Relaxed surfaces of AlTiMn2 (Fm-3m)

Miller indices refer to the conventional cell with roughly a = 6.0 Å. A slab's termination, or an adsorbate's site, needn't be the most stable one. Unless it was free, the lattice is the bulk crystal's, which may come from another functional.

A (100) slab (4 Al, 8 Mn and 4 Ti atoms, net moment 16.3 μB), relaxed in r2SCAN with the first 8 atoms held:
16
Lattice="4.2321 0 0 0 4.2321 0 0 0 25.1738" pbc="T T F"
Mn 2.116 0 10.343
Mn 0 2.116 10.343
Al 0 0 11.839
Ti 2.116 2.116 11.839
Mn 2.116 0 13.335
Mn 0 2.116 13.335
Ti 0 0 14.831
Al 2.116 2.116 14.831
Mn 2.116 0 7.123
Mn 0 2.116 7.123
Ti 0 0 8.789
Al 2.116 2.116 8.798
Mn 2.116 0 16.346
Mn 0 2.116 16.346
Al 0 0 17.689
Ti 2.116 2.116 17.724

A (110) slab (5 Al, 10 Mn and 5 Ti atoms, net moment 22.6 μB), relaxed in r2SCAN:
20
Lattice="4.2321 0 0 0 5.9851 0 0 0 23.1641" pbc="T T F"
Ti 0 2.993 7.239
Al 0 0 7.33
Mn 2.116 1.485 7.312
Mn 2.116 4.5 7.312
Ti 2.116 0 9.448
Mn 0 1.523 9.428
Mn 0 4.462 9.428
Al 2.116 2.993 9.455
Al 0 0 11.582
Mn 2.116 1.504 11.582
Ti 0 2.993 11.582
Mn 2.116 4.481 11.582
Ti 2.116 0 13.716
Mn 0 1.523 13.736
Al 2.116 2.993 13.709
Mn 0 4.462 13.736
Al 0 0 15.834
Mn 2.116 1.485 15.852
Ti 0 2.993 15.925
Mn 2.116 4.5 15.852

A (111) slab (3 Al, 6 Mn and 3 Ti atoms, net moment 12.9 μB), relaxed in r2SCAN with the first 4 atoms held:
12
Lattice="4.2321 0 0 -2.116 3.6651 0 0 0 24.2025" pbc="T T F"
Ti 2.116 1.222 10.805
Mn 0 0 11.669
Al 0 2.443 12.533
Mn 2.116 1.222 13.397
Ti 0 2.443 7.304
Mn 2.116 1.222 8.309
Al 0 0 8.99
Mn 0 2.443 9.858
Ti 0 0 14.285
Mn 0 2.443 15.222
Al 2.116 1.222 15.962
Mn 0 0 16.874

A (210) slab (16 Al, 32 Mn and 16 Ti atoms, net moment 71 μB), relaxed in r2SCAN:
64
Lattice="5.9851 0 0 0 13.383 0 0 0 25.4064" pbc="T T F"
Mn 1.5 2.328 7.185
Mn 4.485 2.328 7.185
Ti 2.993 0.15 7.86
Al 0 0.204 7.902
Ti 0 6.979 8.022
Al 2.993 6.738 8.055
Mn 1.474 11.466 8.549
Mn 4.511 11.466 8.549
Mn 1.447 4.78 8.565
Mn 4.538 4.78 8.565
Ti 2.993 9.332 9.233
Ti 0 2.726 9.321
Al 2.993 2.758 9.348
Al 0 9.428 9.398
Mn 1.529 0.707 9.957
Mn 4.456 0.707 9.957
Mn 1.486 7.424 9.984
Mn 4.499 7.424 9.984
Al 2.993 12.066 10.629
Al 0 5.411 10.675
Ti 2.993 5.407 10.682
Ti 0 12.074 10.65
Mn 1.535 10.051 11.341
Mn 4.45 10.051 11.341
Mn 1.494 3.388 11.363
Mn 4.491 3.388 11.363
Al 0 1.342 12.006
Ti 2.993 1.356 12.013
Ti 0 8.04 12.018
Al 2.993 8.02 12.032
Mn 1.483 6.024 12.725
Mn 4.502 6.024 12.725
Mn 1.51 12.712 12.681
Mn 4.475 12.712 12.681
Ti 0 3.997 13.394
Al 2.993 4.011 13.4
Al 0 10.716 13.374
Ti 2.993 10.696 13.388
Mn 1.499 1.966 14.043
Mn 4.487 1.966 14.043
Mn 1.457 8.685 14.066
Mn 4.528 8.685 14.066
Ti 0 13.329 14.724
Al 2.993 13.325 14.731
Al 0 6.67 14.777
Ti 2.993 6.662 14.756
Mn 1.464 4.646 15.449
Mn 4.521 4.646 15.449
Mn 1.507 11.312 15.422
Mn 4.478 11.312 15.422
Al 2.993 9.309 16.008
Al 0 2.596 16.059
Ti 2.993 2.627 16.086
Ti 0 9.404 16.173
Mn 1.546 0.574 16.841
Mn 4.44 0.574 16.841
Mn 1.518 7.271 16.858
Mn 4.467 7.271 16.858
Ti 2.993 11.757 17.384
Al 0 11.998 17.352
Al 2.993 5.149 17.504
Ti 0 5.204 17.547
Mn 1.492 3.025 18.221
Mn 4.493 3.025 18.221
